Relaxed crystal structures

V5B6 (I41/amd), relaxed in revTPSS:
{"group": "I4_1/amd", "origin": 1, "cell": {"a": 2.983, "c": 42.304}, "sites": [["V", "4a", 0, 0, 0], ["V", "8e", 0, 0, 0.3082], ["V", "8e", 0, 0, 0.1529], ["B", "8e", 0, 0, 0.3631], ["B", "8e", 0, 0, 0.2075], ["B", "8e", 0, 0, 0.4796]]}
